Relaxed surfaces of Pt2RaFr3Sb3Pb (Pm)

Miller indices refer to the conventional cell with roughly a = 7.6 Å, b = 6.8 Å, c = 8.1 Å, beta = 117.0°. A slab's termination, or an adsorbate's site, needn't be the most stable one. Unless it was free, the lattice is the bulk crystal's, which may come from another functional.

A (100) slab (6 Fr, 2 Pb, 4 Pt, 2 Ra and 6 Sb atoms), relaxed in r2SCAN+rVV10 with the first 6 atoms held:
20
Lattice="6.797 0 0 0 8.1118 0 0 0 29.3008" pbc="T T F"
Ra 0 5.673 12.569
Sb 3.399 7.182 13.325
Fr 3.399 2.975 13.882
Fr 0 0.528 15.418
Pb 0 4.264 16.387
Fr 3.399 6.18 16.887
Fr 0 4.967 8.597
Pb 0 0.546 9.315
Fr 3.399 2.272 9.466
Sb 3.399 6.304 10.543
Pt 1.687 0.024 11.507
Pt 5.11 0.024 11.507
Sb 0 2.069 11.813
Sb 3.399 1.769 17.588
Pt 1.765 3.656 18.488
Pt 5.032 3.656 18.488
Sb 0 5.601 19.009
Ra 0 1.366 19.588
Sb 3.399 2.505 20.359
Fr 3.399 6.262 20.937

A (100) slab (6 Fr, 2 Pb, 4 Pt, 2 Ra and 6 Sb atoms), relaxed in r2SCAN+rVV10 with the first 8 atoms held:
20
Lattice="6.797 0 0 0 8.1118 0 0 0 29.8686" pbc="T T F"
Sb 3.399 7.182 12.357
Fr 3.399 2.975 12.914
Fr 0 0.528 14.45
Pb 0 4.264 15.418
Fr 3.399 6.18 15.918
Sb 3.399 1.878 16.691
Pt 1.677 3.702 17.602
Pt 5.12 3.702 17.602
Fr 3.399 2.7 8.339
Pb 0 0.598 8.509
Sb 3.399 6.623 9.511
Pt 1.817 0.373 10.641
Pt 4.98 0.373 10.641
Sb 0 2.227 11.018
Ra 0 5.866 11.123
Sb 0 5.756 17.981
Ra 0 1.245 18.426
Sb 3.399 2.703 19.501
Fr 3.399 6.646 19.867
Fr 0 4.037 21.354

A (10-1) slab (6 Fr, 2 Pb, 4 Pt, 2 Ra and 6 Sb atoms), relaxed in r2SCAN+rVV10 with the first 6 atoms held:
20
Lattice="6.797 0 0 0 8.3354 0 0 0 29.1965" pbc="T T F"
Fr 3.399 2.661 12.66
Sb 0 0.711 13.374
Fr 0 5.21 13.968
Fr 3.399 7.81 15.229
Sb 3.399 4.026 16.3
Ra 0 2.018 16.821
Fr 3.399 3.269 8.764
Sb 3.399 7.878 9.359
Ra 0 6.351 9.939
Pb 0 2.018 10.714
Pt 1.759 8.296 11.483
Pt 5.038 8.296 11.483
Sb 3.399 6.182 11.672
Pb 0 6.495 17.591
Pt 1.644 4.284 18.288
Pt 5.153 4.284 18.288
Sb 3.399 2.294 18.621
Fr 3.399 6.836 19.92
Sb 0 5.177 20.174
Fr 0 1.514 20.819

A (20-1) slab (9 Fr, 3 Pb, 6 Pt, 3 Ra and 9 Sb atoms), relaxed in r2SCAN+rVV10 with the first 10 atoms held:
30
Lattice="6.797 0 0 0 14.3858 0 0 0 27.6717" pbc="T T F"
Sb 3.399 5.883 12.336
Pb 0 8.585 12.4
Fr 3.399 1.373 13.571
Fr 0 12.873 13.707
Ra 0 4.368 13.753
Fr 3.399 10.009 13.777
Pt 1.677 7.024 14.025
Pt 5.12 7.024 14.025
Sb 3.399 5.311 15.153
Sb 0 8.638 15.336
Pb 0 1.407 8.358
Sb 3.399 13.262 8.375
Fr 3.399 2.992 9.205
Ra 0 12.096 9.543
Fr 0 5.544 9.927
Fr 3.399 8.997 9.928
Pt 1.787 0.125 10.132
Pt 5.01 0.125 10.132
Sb 3.399 12.648 11.221
Sb 0 1.683 11.321
Pb 0 1.565 16.063
Sb 3.399 12.765 16.118
Fr 3.399 8.692 17.399
Pt 1.808 0.009 17.511
Pt 4.989 0.009 17.511
Fr 0 5.442 17.573
Ra 0 11.924 17.823
Fr 3.399 2.831 18.459
Sb 0 1.278 18.977
Sb 3.399 12.79 18.997
